Relaxed structures: LiPoO2Br

Films of LiPoO2Br with (001) faces were cut to different thicknesses. Each has the bulk's composition, and bare surfaces. Indices refer to the conventional cell of the ordered crystal (P21/m). The in-plane lattice was held at the bulk's, and all atoms relaxed.

LiPoO2Br (P21/m), relaxed in r2SCAN+D3(BJ)-ATM:
{"group": "P2_1/m", "cell": {"a": 6.281, "b": 4.095, "c": 7.15, "beta": 90.33}, "sites": [["Br", "2e", 0.4721, 0.25, 0.7278], ["Li", "2e", 0.0668, 0.25, 0.6153], ["O", "2e", 0.0236, 0.25, 0.3518], ["O", "2e", 0.0656, 0.75, 0.0837], ["Po", "2e", 0.1919, 0.25, 0.1231]]}

The (001) surface of LiPoO2Br (P21/m), 7.2 Å film, relaxed in HSE06:
10
Lattice="6.3724 0 0 0 4.085 0 0 0 18.9452" pbc="T T F"
O 5.864 3.064 6.565
Po 5.056 1.021 6.851
Br 2.942 3.064 7.654
O 6 1.021 8.511
Li 0.334 3.064 8.481
O 0.356 3.064 10.434
Li 6.023 1.021 10.464
Br 3.414 1.021 11.291
Po 1.301 3.064 12.095
O 0.492 1.021 12.381

The (001) surface of LiPoO2Br (P21/m), 7.2 Å film, relaxed in PBEsol:
10
Lattice="6.304 0 0 0 4.0935 0 0 0 18.9452" pbc="T T F"
O 5.78 3.07 6.549
Po 4.959 1.023 6.871
Br 2.908 3.07 7.787
O 5.994 1.023 8.506
Li 0.324 3.07 8.475
O 0.294 3.07 10.439
Li 5.964 1.023 10.47
Br 3.38 1.023 11.158
Po 1.329 3.07 12.074
O 0.508 1.023 12.396

The (001) surface of LiPoO2Br (P21/m), 7.2 Å film, relaxed in r2SCAN:
10
Lattice="6.3487 0 0 0 4.1033 0 0 0 18.9452" pbc="T T F"
O 5.825 3.077 6.568
Po 5.015 1.026 6.863
Br 2.908 3.077 7.746
O 6.012 1.026 8.508
Li 0.337 3.077 8.48
O 0.321 3.077 10.437
Li 5.995 1.026 10.465
Br 3.424 1.026 11.199
Po 1.318 3.077 12.083
O 0.508 1.026 12.377

The (001) surface of LiPoO2Br (P21/m), 7.2 Å film, relaxed in r2SCAN+D3(BJ)-ATM:
10
Lattice="6.2814 0 0 0 4.0951 0 0 0 18.9452" pbc="T T F"
O 5.775 3.071 6.561
Po 4.965 1.024 6.865
Br 2.889 3.071 7.795
O 5.973 1.024 8.504
Li 0.339 3.071 8.487
O 0.292 3.071 10.441
Li 5.927 1.024 10.458
Br 3.376 1.024 11.15
Po 1.3 3.071 12.08
O 0.49 1.024 12.384

The (001) surface of LiPoO2Br (P21/m), 14.3 Å film, relaxed in HSE06:
20
Lattice="6.3724 0 0 0 4.085 0 0 0 26.1195" pbc="T T F"
O 5.835 3.064 6.545
Po 5.031 1.021 6.818
Br 2.902 3.064 7.605
O 5.973 1.021 8.482
Li 0.257 3.064 8.549
Li 5.873 1.021 10.368
O 0.128 3.064 10.533
Br 3.287 1.021 11.134
Po 1.173 3.064 12.166
O 0.376 1.021 12.454
O 5.964 3.064 13.665
Po 5.167 1.021 13.954
Br 3.053 3.064 14.985
O 6.213 1.021 15.587
Li 0.467 3.064 15.751
Li 6.083 1.021 17.57
O 0.367 3.064 17.637
Br 3.438 1.021 18.514
Po 1.309 3.064 19.302
O 0.505 1.021 19.575

The (001) surface of LiPoO2Br (P21/m), 14.3 Å film, relaxed in PBEsol:
20
Lattice="6.304 0 0 0 4.0935 0 0 0 26.1195" pbc="T T F"
O 5.752 3.07 6.54
Po 4.936 1.023 6.858
Br 2.883 3.07 7.792
O 5.977 1.023 8.489
Li 0.276 3.07 8.545
Li 5.873 1.023 10.388
O 0.144 3.07 10.513
Br 3.284 1.023 11.17
Po 1.2 3.07 12.17
O 0.375 1.023 12.434
O 5.897 3.07 13.685
Po 5.072 1.023 13.949
Br 2.988 3.07 14.949
O 6.128 1.023 15.606
Li 0.399 3.07 15.731
Li 5.996 1.023 17.574
O 0.295 3.07 17.63
Br 3.389 1.023 18.328
Po 1.336 3.07 19.262
O 0.52 1.023 19.579

The (001) surface of LiPoO2Br (P21/m), 14.3 Å film, relaxed in r2SCAN:
20
Lattice="6.3487 0 0 0 4.1033 0 0 0 26.1195" pbc="T T F"
O 5.79 3.077 6.559
Po 4.984 1.026 6.841
Br 2.858 3.077 7.706
O 5.978 1.026 8.49
Li 0.27 3.077 8.55
Li 5.866 1.026 10.381
O 0.123 3.077 10.526
Br 3.299 1.026 11.118
Po 1.183 3.077 12.163
O 0.379 1.026 12.445
O 5.938 3.077 13.674
Po 5.133 1.026 13.956
Br 3.017 3.077 15.001
O 6.194 1.026 15.594
Li 0.451 3.077 15.739
Li 6.046 1.026 17.57
O 0.339 3.077 17.63
Br 3.458 1.026 18.414
Po 1.333 3.077 19.279
O 0.527 1.026 19.561

The (001) surface of LiPoO2Br (P21/m), 14.3 Å film, relaxed in r2SCAN+D3(BJ)-ATM:
20
Lattice="6.2814 0 0 0 4.0951 0 0 0 26.1195" pbc="T T F"
O 5.733 3.071 6.571
Po 4.929 1.024 6.869
Br 2.839 3.071 7.795
O 5.942 1.024 8.505
Li 0.277 3.071 8.573
Li 5.819 1.024 10.393
O 0.12 3.071 10.536
Br 3.278 1.024 11.11
Po 1.185 3.071 12.169
O 0.382 1.024 12.449
O 5.867 3.071 13.67
Po 5.064 1.024 13.951
Br 2.972 3.071 15.01
O 6.129 1.024 15.584
Li 0.43 3.071 15.727
Li 5.972 1.024 17.547
O 0.308 3.071 17.614
Br 3.41 1.024 18.325
Po 1.321 3.071 19.251
O 0.516 1.024 19.549

The (001) surface of LiPoO2Br (P21/m), 21.5 Å film, relaxed in HSE06:
30
Lattice="6.3724 0 0 0 4.085 0 0 0 33.2939" pbc="T T F"
O 5.802 3.064 6.525
Po 5.004 1.021 6.806
Br 2.877 3.064 7.607
O 5.955 1.021 8.465
Li 0.242 3.064 8.535
Li 5.838 1.021 10.35
O 0.098 3.064 10.517
Br 3.253 1.021 11.126
Po 1.136 3.064 12.155
O 0.341 1.021 12.44
O 5.916 3.064 13.637
Po 5.131 1.021 13.929
Br 3 3.064 14.958
O 6.179 1.021 15.565
Li 0.421 3.064 15.833
Li 5.903 1.021 17.461
O 0.145 3.064 17.729
Br 3.323 1.021 18.336
Po 1.193 3.064 19.365
O 0.408 1.021 19.657
O 5.983 3.064 20.854
Po 5.188 1.021 21.139
Br 3.07 3.064 22.168
O 6.226 1.021 22.776
Li 0.486 3.064 22.944
Li 6.082 1.021 24.759
O 0.369 3.064 24.829
Br 3.447 1.021 25.687
Po 1.32 3.064 26.488
O 0.522 1.021 26.769

The (001) surface of LiPoO2Br (P21/m), 21.5 Å film, relaxed in PBEsol:
30
Lattice="6.304 0 0 0 4.0935 0 0 0 33.2939" pbc="T T F"
O 5.841 3.07 6.54
Po 5.02 1.023 6.851
Br 2.969 3.07 7.785
O 6.056 1.023 8.486
Li 0.356 3.07 8.546
Li 5.899 1.023 10.382
O 0.171 3.07 10.512
Br 3.3 1.023 11.166
Po 1.212 3.07 12.177
O 0.386 1.023 12.436
O 5.895 3.07 13.672
Po 5.076 1.023 13.937
Br 2.993 3.07 14.96
O 6.134 1.023 15.592
Li 0.384 3.07 15.808
Li 5.872 1.023 17.486
O 0.122 3.07 17.702
Br 3.263 1.023 18.334
Po 1.18 3.07 19.357
O 0.362 1.023 19.622
O 5.87 3.07 20.858
Po 5.044 1.023 21.117
Br 2.956 3.07 22.128
O 6.085 1.023 22.782
Li 0.357 3.07 22.912
Li 5.9 1.023 24.748
O 0.2 3.07 24.808
Br 3.287 1.023 25.509
Po 1.236 3.07 26.443
O 0.415 1.023 26.754

The (001) surface of LiPoO2Br (P21/m), 21.5 Å film, relaxed in r2SCAN:
30
Lattice="6.3487 0 0 0 4.1033 0 0 0 33.2939" pbc="T T F"
O 5.796 3.077 6.546
Po 4.988 1.026 6.825
Br 2.863 3.077 7.69
O 5.978 1.026 8.475
Li 0.272 3.077 8.538
Li 5.849 1.026 10.365
O 0.11 3.077 10.515
Br 3.283 1.026 11.109
Po 1.162 3.077 12.157
O 0.359 1.026 12.439
O 5.906 3.077 13.652
Po 5.111 1.026 13.937
Br 2.982 3.077 14.979
O 6.172 1.026 15.577
Li 0.417 3.077 15.822
Li 5.883 1.026 17.472
O 0.129 3.077 17.717
Br 3.318 1.026 18.315
Po 1.189 3.077 19.357
O 0.394 1.026 19.642
O 5.942 3.077 20.855
Po 5.139 1.026 21.137
Br 3.017 3.077 22.185
O 6.191 1.026 22.779
Li 0.452 3.077 22.929
Li 6.028 1.026 24.756
O 0.322 3.077 24.818
Br 3.437 1.026 25.604
Po 1.313 3.077 26.469
O 0.504 1.026 26.748

The (001) surface of LiPoO2Br (P21/m), 21.5 Å film, relaxed in r2SCAN+D3(BJ)-ATM:
30
Lattice="6.2814 0 0 0 4.0951 0 0 0 33.2939" pbc="T T F"
O 5.737 3.071 6.578
Po 4.932 1.024 6.876
Br 2.844 3.071 7.803
O 5.943 1.024 8.514
Li 0.278 3.071 8.584
Li 5.803 1.024 10.399
O 0.107 3.071 10.547
Br 3.258 1.024 11.12
Po 1.163 3.071 12.185
O 0.36 1.024 12.461
O 5.832 3.071 13.669
Po 5.04 1.024 13.952
Br 2.939 3.071 15.021
O 6.108 1.024 15.586
Li 0.394 3.071 15.819
Li 5.839 1.024 17.475
O 0.126 3.071 17.708
Br 3.295 1.024 18.272
Po 1.194 3.071 19.341
O 0.402 1.024 19.625
O 5.874 3.071 20.833
Po 5.07 1.024 21.109
Br 2.976 3.071 22.174
O 6.127 1.024 22.747
Li 0.431 3.071 22.895
Li 5.956 1.024 24.71
O 0.29 3.071 24.78
Br 3.39 1.024 25.491
Po 1.301 3.071 26.418
O 0.497 1.024 26.716
